Relaxed structures from a DFT study of interstitial H near the interface of Si3N4 on Si(001)

They can include metastable forms and reference structures, such as a clean host or a free molecule. Learned potentials proposed many of the starting structures, and made any amorphous part.

A periodic cell (H19N72Si163, charge -1), relaxed in r2SCAN:
254
Lattice="11.5491 0 0 0 11.5491 0 0.5542 0.4135 28.1478" pbc="T T T"
N 6.871 3.536 0.034
N 11.408 5.033 0.082
Si 6.572 8.954 0.053
N 6.562 10.642 0.116
H 0.137 5.984 0.292
N 4.049 3.931 0.467
N 4.167 0.212 0.563
Si 9.719 0.483 0.793
Si 9.935 4.564 0.989
Si 9.72 8.469 0.973
Si 2.489 3.459 1.154
Si 5.652 3.799 1.226
Si 2.56 11.514 1.236
Si 2.832 7.73 1.321
Si 5.653 11.42 1.413
Si 5.224 7.832 1.551
Si 9.973 2.374 2.234
Si 2.144 5.678 2.344
Si 9.778 6.418 2.359
Si 5.894 5.808 2.527
Si 9.638 10.217 2.478
Si 5.997 1.917 2.594
Si 2.167 9.634 2.578
Si 2.294 1.789 2.702
Si 5.726 9.681 2.932
Si 8.042 2.163 3.735
Si 0.205 6.115 3.665
Si 0.229 2.102 3.757
Si 7.893 6.045 3.778
Si 0.098 9.886 3.775
Si 3.97 5.762 3.903
H 10.069 4.086 3.96
Si 7.835 9.85 3.956
Si 4.151 1.943 4.071
Si 3.845 9.733 4.221
Si 11.423 4.119 4.898
Si 7.929 4.079 5.128
Si 0.176 7.935 5.146
Si 0.18 0.22 5.197
Si 7.888 0.273 5.229
Si 7.854 7.885 5.242
Si 3.989 3.926 5.339
Si 3.948 7.699 5.323
Si 4.001 0.123 5.496
Si 1.922 4.025 6.474
Si 5.995 4.032 6.544
Si 9.812 0.189 6.6
Si 9.78 4.069 6.583
Si 2.021 7.837 6.626
Si 5.93 7.835 6.603
Si 9.81 7.856 6.558
Si 2.014 0.206 6.703
Si 6.008 0.187 6.691
Si 9.804 2.149 7.943
Si 2.043 5.889 7.93
Si 9.805 9.773 7.949
Si 2.032 2.189 7.959
Si 5.962 2.155 7.979
Si 5.953 5.923 7.959
Si 9.8 5.961 7.97
Si 2.068 9.764 7.979
Si 5.967 9.754 7.977
Si 7.893 2.145 9.322
Si 11.695 2.147 9.348
Si 3.988 2.151 9.287
Si 11.719 5.936 9.337
Si 3.986 5.956 9.274
Si 7.867 5.957 9.323
Si 7.881 9.741 9.341
Si 4.016 9.772 9.313
Si 11.714 9.745 9.353
Si 4.011 0.187 10.596
Si 7.878 0.182 10.609
Si 11.714 0.175 10.627
Si 3.99 4.069 10.672
Si 7.872 4.067 10.716
Si 11.711 4.061 10.739
Si 4.007 7.839 10.698
Si 7.858 7.824 10.748
Si 11.725 7.816 10.748
Si 5.939 0.218 11.928
Si 2.1 0.201 11.96
Si 5.904 4.085 12.04
Si 9.793 11.671 11.965
Si 2.106 4.079 12.094
Si 9.792 4.07 12.089
Si 2.115 7.833 12.125
Si 5.905 7.832 12.106
Si 9.79 7.783 12.106
Si 5.876 2.127 13.312
Si 9.801 2.058 13.266
Si 2.07 9.855 13.335
Si 5.967 9.87 13.285
Si 2.141 2.102 13.352
Si 9.79 9.757 13.354
Si 2.136 5.93 13.601
Si 5.875 5.911 13.56
Si 9.797 5.917 13.592
Si 7.849 2.019 14.527
Si 11.723 2.021 14.594
Si 4.039 10.021 14.58
Si 7.857 9.736 14.678
Si 11.702 9.778 14.716
Si 4.021 2.191 14.791
Si 7.805 5.845 14.92
Si 11.758 5.924 14.987
Si 4.021 5.925 15.115
Si 7.848 11.718 15.923
Si 4.118 8.219 15.978
Si 11.639 11.724 16.024
Si 4.011 0.281 16.13
Si 7.869 3.74 16.076
Si 11.719 3.789 16.097
Si 7.768 7.864 16.149
Si 11.837 7.976 16.248
Si 3.996 3.804 16.572
H 9.612 9.787 17.14
Si 9.68 0.678 17.288
Si 9.799 3.153 17.282
Si 9.738 8.297 17.31
Si 2.357 8.677 17.401
Si 6.028 11.701 17.388
Si 1.991 11.786 17.402
Si 5.906 8.53 17.468
Si 6.176 3.218 17.642
Si 1.812 3.308 17.731
N 6.072 10.133 18.186
N 2.112 10.246 18.264
N 1.63 1.639 18.485
N 6.286 1.55 18.455
N 2.773 7.434 18.556
N 5.66 7.379 18.749
H 6.387 6.67 18.81
N 9.814 3.998 18.872
N 6.659 4.336 18.944
N 1.346 4.526 18.941
H 11.587 7.18 18.91
H 6.811 10.098 18.899
N 4.027 5.1 19.437
Si 4.184 6.834 19.413
N 11.135 9.889 19.446
Si 9.931 11.154 19.403
Si 1.359 7.332 19.548
Si 9.826 8.71 19.614
Si 8.236 4.066 19.67
Si 11.34 4.247 19.758
Si 1.248 10.147 19.797
Si 0.788 1.365 20.052
N 8.751 10.074 20.122
N 10.675 0.867 20.232
Si 6.426 1.685 20.213
Si 5.38 4.302 20.187
Si 2.48 4.892 20.265
H 10.055 1.649 20.412
N 7.836 2.617 20.61
N 1.637 8.732 20.558
N 5.116 2.704 20.697
N 0.512 2.924 20.656
N 1.753 6.33 20.823
N 1.597 11.534 20.811
H 4.015 10.261 20.864
N 9.303 7.756 20.984
H 6.14 8.666 21.028
N 8.403 5.046 21.085
N 4.164 7.172 21.188
N 10.962 5.066 21.268
N 6.001 0.558 21.498
Si 2.587 7.724 21.537
H 6.529 5.793 21.606
Si 8.359 9.212 21.601
N 5.791 5.102 21.665
Si 9.606 6.148 21.684
N 6.631 9.214 21.733
N 3.102 4.371 21.812
N 3.999 10.393 21.877
Si 11.26 3.486 22.045
Si 8.311 3.585 21.993
Si 4.896 1.793 22.153
Si 4.295 5.702 22.216
Si 2.663 11.47 22.231
Si 5.711 10.569 22.289
N 3.181 1.573 22.359
N 9.796 2.773 22.377
H 11.607 8.769 22.501
Si 2.516 3.104 22.837
H 11.037 11.565 22.796
N 11.319 7.966 23.05
N 2.421 8.076 23.122
N 0.832 3.038 23.216
N 8.977 9.535 23.227
N 9.299 6.412 23.417
N 8.002 3.803 23.703
N 8.233 0.94 23.847
N 5.452 2.03 23.809
Si 9.829 8.08 23.834
N 2.11 10.834 23.806
N 10.904 11.52 23.805
Si 9.116 2.41 23.902
N 4.229 5.942 23.918
Si 1.115 7.427 23.94
N 6.063 10.818 23.995
N 1.367 5.783 24.094
H 4.448 7.916 24.233
Si 9.24 11.077 24.175
Si 2.681 9.244 24.325
Si 6.598 0.876 24.438
N 3.094 3.525 24.373
H 0.609 5.271 24.538
Si 8.4 5.32 24.481
Si 2.836 5.198 24.75
N 4.317 8.816 24.686
Si 11.995 2.741 24.841
Si 0.81 11.537 24.774
N 7.051 6.296 24.881
Si 5.505 5.634 25.022
N 10.288 2.509 25.069
Si 4.478 2.789 25.069
N 1.416 8.431 25.331
Si 5.574 9.761 25.284
N 1.306 1.483 25.529
N 10.106 8.395 25.553
N 5.25 4.131 25.79
N 8.816 10.833 25.845
N 11.957 4.081 25.902
N 9.121 4.879 26.009
N 11.897 10.712 26.144
N 6.584 1.004 26.178
N 3.935 1.723 26.308
Si 10.315 3.719 26.254
N 6.99 8.836 26.27
Si 11.673 9.036 26.27
Si 6.779 7.074 26.442
Si 8.825 9.223 26.352
N 2.826 5.333 26.486
N 4.753 10.574 26.506
N 5.204 6.512 26.568
Si 2.317 1.712 26.942
Si 5.047 0.625 26.996
H 4.068 10.022 27.005
Si 8.01 11.937 27.025
Si 4.454 5.055 27.076
Si 1.426 4.572 27.163
H 10.273 3.253 27.636
Si 8.599 5.085 27.688
N 7.807 6.586 27.68
Si 11.998 11.08 27.828
N 9.042 1.333 27.879
N 2.07 3.177 27.935
H 3.012 8.338 28.036
N 11.609 9.248 28.029
N 2.047 11.878 27.991
H 7.767 2.981 28.13
H 8.393 7.317 28.074
N 8.848 9.008 28.057

A periodic cell (H19N72Si163, charge -1), relaxed in r2SCAN:
254
Lattice="11.5491 0 0 0 11.5491 0 0.5542 0.4135 28.1478" pbc="T T T"
N 6.865 3.534 0.025
N 11.403 5.03 0.087
Si 6.571 8.955 0.054
N 6.561 10.642 0.119
H 0.124 5.985 0.289
N 4.045 3.935 0.464
N 4.161 0.21 0.564
Si 9.719 0.468 0.812
Si 9.93 4.557 0.989
Si 9.724 8.47 0.982
Si 2.489 3.457 1.151
Si 5.648 3.795 1.219
Si 2.555 11.525 1.24
Si 2.817 7.741 1.319
Si 5.649 11.423 1.413
Si 5.207 7.842 1.541
Si 9.97 2.377 2.238
Si 2.136 5.678 2.335
Si 9.774 6.394 2.382
Si 5.884 5.819 2.501
Si 9.633 10.21 2.494
Si 6.009 1.915 2.579
Si 2.163 9.644 2.58
Si 2.265 1.802 2.704
Si 5.724 9.683 2.929
Si 0.207 6.085 3.695
Si 0.207 2.159 3.809
Si 8.04 2.177 3.754
Si 7.859 6.082 3.768
Si 0.103 9.894 3.783
Si 3.97 5.776 3.889
Si 4.151 1.932 4.047
Si 7.825 9.863 3.97
Si 3.845 9.738 4.22
Si 0.241 4.144 5.08
Si 7.871 4.116 5.091
Si 0.167 0.236 5.208
Si 7.897 0.285 5.242
Si 0.157 7.936 5.155
H 9.849 2.406 5.35
Si 4.048 3.927 5.303
Si 3.95 7.704 5.323
Si 7.863 7.899 5.254
Si 4.009 0.128 5.494
Si 9.832 3.766 6.314
Si 9.813 0.169 6.619
Si 2.073 4.048 6.566
Si 6.01 4.051 6.566
Si 2.019 7.846 6.618
Si 5.933 7.837 6.605
Si 9.809 7.8 6.581
Si 2.018 0.2 6.692
Si 6.014 0.184 6.691
Si 9.808 5.804 7.853
Si 9.807 9.737 7.938
Si 9.812 2.107 7.975
Si 2.034 2.158 7.985
Si 5.983 2.153 7.981
Si 2.047 5.937 7.975
Si 5.971 5.937 7.977
Si 2.068 9.767 7.981
Si 5.972 9.754 7.982
Si 7.903 2.145 9.343
Si 4.008 2.158 9.292
Si 7.923 5.941 9.288
Si 11.67 5.925 9.31
Si 4.006 5.964 9.294
Si 7.891 9.725 9.34
Si 4.019 9.772 9.313
Si 11.694 2.146 9.375
Si 11.71 9.733 9.352
Si 4.017 0.187 10.596
Si 7.885 0.169 10.608
Si 11.723 0.162 10.632
Si 3.998 4.072 10.683
Si 7.877 4.076 10.715
Si 11.719 4.071 10.742
Si 4.014 7.847 10.711
Si 7.871 7.8 10.733
Si 11.726 7.799 10.736
Si 5.948 0.213 11.928
Si 2.107 0.195 11.964
Si 5.915 4.086 12.045
Si 9.799 11.666 11.967
Si 2.11 4.081 12.1
Si 9.798 4.069 12.089
Si 2.113 7.828 12.124
Si 5.922 7.827 12.103
Si 9.796 7.779 12.102
Si 5.884 2.124 13.312
Si 9.807 2.056 13.265
Si 2.077 9.848 13.338
Si 5.973 9.864 13.285
Si 2.146 2.1 13.353
Si 9.797 9.752 13.353
Si 2.143 5.93 13.606
Si 5.881 5.912 13.563
Si 9.803 5.915 13.592
Si 7.856 2.017 14.529
Si 11.728 2.019 14.595
Si 4.046 10.015 14.582
Si 7.864 9.735 14.678
Si 11.707 9.776 14.717
Si 4.027 2.188 14.791
Si 7.813 5.844 14.921
Si 11.763 5.923 14.989
Si 4.028 5.925 15.119
Si 7.853 11.716 15.925
Si 4.124 8.217 15.984
Si 11.645 11.722 16.024
Si 4.016 0.278 16.131
Si 7.873 3.74 16.077
Si 11.723 3.788 16.099
Si 7.772 7.864 16.151
Si 11.842 7.976 16.25
Si 4.001 3.802 16.571
H 9.614 9.787 17.143
Si 9.685 0.677 17.288
Si 9.803 3.152 17.283
Si 9.743 8.297 17.311
Si 2.361 8.678 17.403
Si 6.033 11.699 17.39
Si 1.995 11.786 17.404
Si 5.912 8.529 17.472
Si 6.179 3.218 17.642
Si 1.816 3.308 17.733
N 6.078 10.133 18.19
N 2.115 10.246 18.268
N 6.289 1.55 18.457
N 1.633 1.639 18.487
N 2.776 7.435 18.56
H 6.388 6.666 18.812
N 5.665 7.379 18.755
N 9.816 3.998 18.874
N 6.661 4.336 18.945
N 1.349 4.527 18.943
H 11.589 7.181 18.914
H 6.817 10.097 18.903
N 4.029 5.102 19.441
Si 4.187 6.835 19.416
N 11.137 9.889 19.448
Si 9.933 11.155 19.404
Si 1.361 7.333 19.551
Si 9.828 8.711 19.616
Si 8.238 4.067 19.671
Si 11.342 4.248 19.759
Si 1.25 10.148 19.799
Si 0.79 1.366 20.053
N 8.754 10.075 20.126
N 10.677 0.867 20.233
Si 6.428 1.685 20.215
Si 5.383 4.302 20.189
Si 2.482 4.894 20.267
H 10.056 1.651 20.409
N 7.838 2.618 20.613
N 1.639 8.733 20.561
N 5.118 2.705 20.7
N 0.514 2.925 20.658
N 1.755 6.331 20.827
N 1.599 11.535 20.814
H 4.016 10.26 20.869
N 9.306 7.758 20.989
H 6.144 8.671 21.029
N 8.405 5.047 21.087
N 4.166 7.173 21.192
N 10.964 5.067 21.27
N 6.004 0.56 21.502
Si 2.588 7.725 21.539
H 6.531 5.793 21.608
Si 8.361 9.214 21.604
N 5.794 5.102 21.667
Si 9.607 6.149 21.685
N 6.633 9.216 21.737
N 3.104 4.372 21.815
N 4.001 10.395 21.882
Si 11.261 3.487 22.046
Si 8.312 3.587 21.994
Si 4.899 1.795 22.155
Si 4.298 5.703 22.217
Si 2.665 11.472 22.234
Si 5.714 10.571 22.292
N 3.184 1.574 22.363
N 9.797 2.774 22.379
H 11.607 8.768 22.499
Si 2.518 3.106 22.838
H 11.038 11.566 22.801
N 11.319 7.97 23.055
N 2.422 8.078 23.124
N 0.833 3.04 23.217
N 8.977 9.536 23.233
N 9.301 6.414 23.42
N 8.004 3.805 23.705
N 5.454 2.032 23.813
Si 9.829 8.082 23.837
N 2.112 10.836 23.81
N 10.905 11.519 23.811
N 8.235 0.941 23.853
Si 9.118 2.411 23.902
N 4.229 5.944 23.919
Si 1.115 7.43 23.943
N 6.066 10.82 23.999
N 1.367 5.786 24.093
H 4.452 7.92 24.231
Si 9.241 11.078 24.181
Si 2.684 9.246 24.326
Si 6.601 0.879 24.443
N 3.094 3.527 24.375
H 0.608 5.273 24.533
Si 8.401 5.322 24.482
Si 2.836 5.201 24.75
N 4.32 8.818 24.686
Si 11.996 2.742 24.841
Si 0.811 11.538 24.778
N 7.052 6.298 24.884
Si 5.505 5.638 25.023
N 10.289 2.509 25.07
Si 4.479 2.793 25.07
N 1.417 8.434 25.335
Si 5.576 9.764 25.286
N 1.307 1.485 25.53
N 10.108 8.396 25.558
N 5.248 4.137 25.792
N 11.956 4.083 25.902
N 8.82 10.835 25.854
N 9.123 4.881 26.011
N 6.588 1.007 26.184
N 11.897 10.716 26.151
N 3.937 1.725 26.309
Si 10.315 3.719 26.253
N 6.995 8.838 26.275
Si 11.674 9.038 26.273
Si 6.78 7.076 26.445
Si 8.828 9.224 26.36
N 2.823 5.339 26.487
N 4.755 10.576 26.508
N 5.204 6.518 26.569
Si 2.318 1.715 26.942
Si 5.047 0.627 26.999
H 4.068 10.026 27.006
Si 8.014 11.939 27.034
Si 4.451 5.062 27.075
Si 1.425 4.575 27.163
H 10.267 3.249 27.633
Si 8.595 5.082 27.686
N 7.808 6.585 27.683
Si 12.003 11.082 27.833
N 9.05 1.329 27.895
N 2.07 3.18 27.932
H 2.991 8.352 28.036
N 11.61 9.251 28.035
N 2.046 11.883 27.992
H 7.762 2.981 28.123
H 8.392 7.314 28.08
N 8.851 9.005 28.068

A periodic cell (H19N72Si163, charge -1), relaxed in r2SCAN:
254
Lattice="11.5491 0 0 0 11.5491 0 0.5542 0.4135 28.1478" pbc="T T T"
N 11.424 5.121 0.019
Si 6.568 8.964 0.045
N 6.561 10.653 0.111
H 0.152 6.079 0.195
N 4.032 3.969 0.44
N 4.163 0.224 0.565
Si 9.728 0.502 0.783
Si 9.973 4.633 0.939
Si 9.719 8.512 0.982
Si 2.483 3.491 1.139
Si 5.637 3.833 1.184
Si 2.554 11.538 1.238
Si 2.821 7.744 1.327
Si 5.657 11.431 1.406
Si 5.214 7.849 1.546
Si 10.07 2.48 2.1
Si 2.129 5.683 2.342
Si 9.781 6.429 2.374
Si 6.002 1.961 2.519
Si 5.897 5.82 2.502
Si 9.632 10.264 2.492
Si 2.162 9.654 2.577
Si 2.297 1.827 2.699
Si 5.721 9.697 2.93
Si 8.086 2.505 3.404
Si 0.19 6.069 3.701
Si 0.214 2.16 3.768
Si 7.882 6.065 3.765
Si 0.097 9.892 3.773
Si 3.974 5.779 3.881
Si 4.186 1.936 4.047
Si 7.827 9.81 3.957
Si 3.842 9.73 4.221
H 8.133 1.218 4.45
Si 0.192 4.111 5.103
Si 7.95 4.116 5.093
Si 0.148 0.233 5.194
Si 0.171 7.928 5.155
Si 7.855 7.876 5.245
Si 4.057 3.927 5.295
Si 3.951 7.694 5.325
Si 3.998 0.119 5.49
Si 7.856 11.5 5.532
Si 6.036 3.999 6.543
Si 9.838 4.032 6.511
Si 2.071 4.019 6.561
Si 2.023 7.838 6.625
Si 5.931 7.821 6.607
Si 9.813 7.844 6.561
Si 9.851 0.121 6.683
Si 2.002 0.189 6.687
Si 5.929 0.11 6.796
Si 9.815 2.134 7.924
Si 9.82 5.925 7.932
Si 2.043 2.139 7.986
Si 5.97 2.131 7.988
Si 2.06 5.917 7.964
Si 5.976 5.9 7.952
Si 5.929 9.692 8.04
Si 9.83 9.723 7.994
Si 2.067 9.754 7.988
Si 4.006 2.13 9.308
Si 7.909 2.129 9.319
Si 4.015 5.926 9.291
Si 7.892 5.928 9.311
Si 11.716 5.91 9.341
Si 11.693 2.126 9.357
Si 3.988 9.721 9.363
Si 7.882 9.714 9.351
Si 11.732 9.701 9.389
Si 4.014 0.157 10.611
Si 7.892 0.161 10.609
Si 11.722 11.698 10.636
Si 3.999 4.044 10.693
Si 7.882 4.046 10.718
Si 11.722 4.038 10.748
Si 4.001 7.796 10.736
Si 7.873 7.796 10.75
Si 11.742 7.781 10.774
Si 5.952 0.201 11.927
Si 2.105 0.178 11.971
Si 5.919 4.065 12.048
Si 9.8 11.653 11.969
Si 2.112 4.059 12.108
Si 9.8 4.053 12.094
Si 5.92 7.8 12.11
Si 9.8 7.761 12.114
Si 2.119 7.781 12.155
Si 9.809 2.04 13.268
Si 5.884 2.106 13.316
Si 2.079 9.825 13.337
Si 5.979 9.847 13.278
Si 2.147 2.08 13.361
Si 9.8 9.739 13.354
Si 2.141 5.9 13.629
Si 5.884 5.889 13.57
Si 9.807 5.899 13.599
Si 7.857 2.001 14.53
Si 11.728 2.007 14.599
Si 4.052 10.002 14.579
Si 7.867 9.72 14.678
Si 11.711 9.761 14.719
Si 4.029 2.177 14.796
Si 7.815 5.827 14.925
Si 11.76 5.907 15.004
Si 4.031 5.904 15.133
Si 7.854 11.701 15.925
Si 4.128 8.203 15.982
Si 11.646 11.71 16.024
Si 4.018 0.265 16.13
Si 7.874 3.725 16.075
Si 11.721 3.776 16.101
Si 7.775 7.851 16.149
Si 11.842 7.965 16.254
Si 4.005 3.791 16.575
H 9.609 9.781 17.145
Si 9.686 0.668 17.286
Si 9.803 3.137 17.28
Si 9.743 8.291 17.309
Si 2.363 8.675 17.397
Si 6.035 11.687 17.39
Si 1.997 11.779 17.4
Si 5.916 8.52 17.469
Si 6.179 3.205 17.635
Si 1.819 3.302 17.728
N 6.077 10.122 18.191
N 2.117 10.241 18.266
N 6.293 1.539 18.455
N 1.634 1.634 18.484
N 2.779 7.435 18.557
H 6.384 6.644 18.791
N 5.673 7.371 18.753
N 9.817 3.993 18.867
N 6.662 4.331 18.934
N 1.351 4.525 18.935
H 11.591 7.179 18.911
H 6.818 10.086 18.903
N 4.031 5.102 19.432
Si 4.19 6.835 19.408
N 11.137 9.889 19.447
Si 9.933 11.155 19.4
Si 1.363 7.334 19.547
Si 9.827 8.713 19.61
Si 8.239 4.067 19.66
Si 11.343 4.248 19.748
Si 1.25 10.147 19.795
Si 0.789 1.365 20.048
N 8.752 10.078 20.12
N 10.676 0.867 20.233
Si 6.431 1.684 20.209
Si 5.384 4.3 20.175
Si 2.483 4.895 20.257
H 10.056 1.651 20.404
N 7.837 2.621 20.607
N 0.513 2.925 20.649
N 1.639 8.733 20.558
N 5.119 2.704 20.69
N 1.758 6.331 20.822
N 1.598 11.534 20.81
H 4.016 10.256 20.866
N 9.306 7.764 20.984
H 6.142 8.669 21.032
N 8.406 5.053 21.073
N 4.168 7.176 21.183
N 10.965 5.071 21.258
N 6.007 0.563 21.5
Si 2.591 7.726 21.534
H 6.534 5.794 21.588
Si 8.361 9.219 21.597
N 5.798 5.102 21.653
Si 9.608 6.154 21.672
N 6.634 9.219 21.736
N 3.108 4.373 21.803
N 4.002 10.398 21.878
Si 11.261 3.491 22.035
Si 8.31 3.594 21.983
Si 4.899 1.798 22.147
Si 4.303 5.705 22.199
Si 2.666 11.475 22.225
Si 5.714 10.575 22.287
N 3.184 1.577 22.354
N 9.796 2.783 22.37
H 11.61 8.783 22.491
Si 2.518 3.108 22.825
H 11.04 11.578 22.794
N 11.322 7.987 23.049
N 2.425 8.087 23.119
N 0.834 3.044 23.206
N 8.978 9.548 23.226
N 9.306 6.425 23.406
N 8.003 3.817 23.694
N 8.234 0.952 23.847
N 5.452 2.04 23.806
Si 9.831 8.094 23.827
N 2.113 10.845 23.804
N 10.907 11.531 23.804
Si 9.116 2.422 23.893
N 4.234 5.955 23.898
Si 1.116 7.44 23.934
N 6.066 10.83 23.995
N 1.368 5.795 24.069
H 4.454 7.934 24.228
Si 9.242 11.09 24.172
Si 2.683 9.255 24.321
Si 6.599 0.889 24.435
N 3.095 3.535 24.361
H 0.61 5.278 24.505
Si 8.403 5.338 24.464
Si 2.84 5.212 24.721
N 4.319 8.83 24.686
Si 11.995 2.752 24.83
Si 0.815 11.551 24.769
N 7.056 6.316 24.865
Si 5.51 5.653 25.002
N 10.288 2.521 25.059
Si 4.479 2.807 25.06
N 1.417 8.44 25.331
Si 5.573 9.779 25.282
N 1.308 1.498 25.525
N 10.108 8.41 25.551
N 5.252 4.153 25.773
N 8.823 10.851 25.848
N 11.957 4.097 25.884
N 9.128 4.905 25.989
N 11.906 10.726 26.141
N 6.585 1.019 26.178
Si 10.315 3.74 26.232
N 3.936 1.751 26.312
N 6.994 8.856 26.268
Si 11.674 9.05 26.266
Si 6.783 7.093 26.426
Si 8.83 9.24 26.352
N 2.829 5.36 26.453
N 5.207 6.536 26.547
N 4.75 10.594 26.505
Si 2.314 1.743 26.938
Si 8.011 0.403 27.025
Si 5.044 0.645 26.995
Si 4.449 5.084 27.048
H 4.057 10.045 26.995
Si 1.43 4.612 27.132
H 10.254 3.271 27.608
Si 8.602 5.108 27.664
N 7.813 6.61 27.665
Si 12.004 11.101 27.82
N 9.041 1.348 27.886
N 2.058 3.217 27.924
H 2.987 8.34 28.044
N 11.607 9.275 28.031
N 2.043 11.911 27.992
H 7.728 3.015 28.065
N 7.404 3.986 28.127
H 8.4 7.341 28.057
N 8.852 9.025 28.062
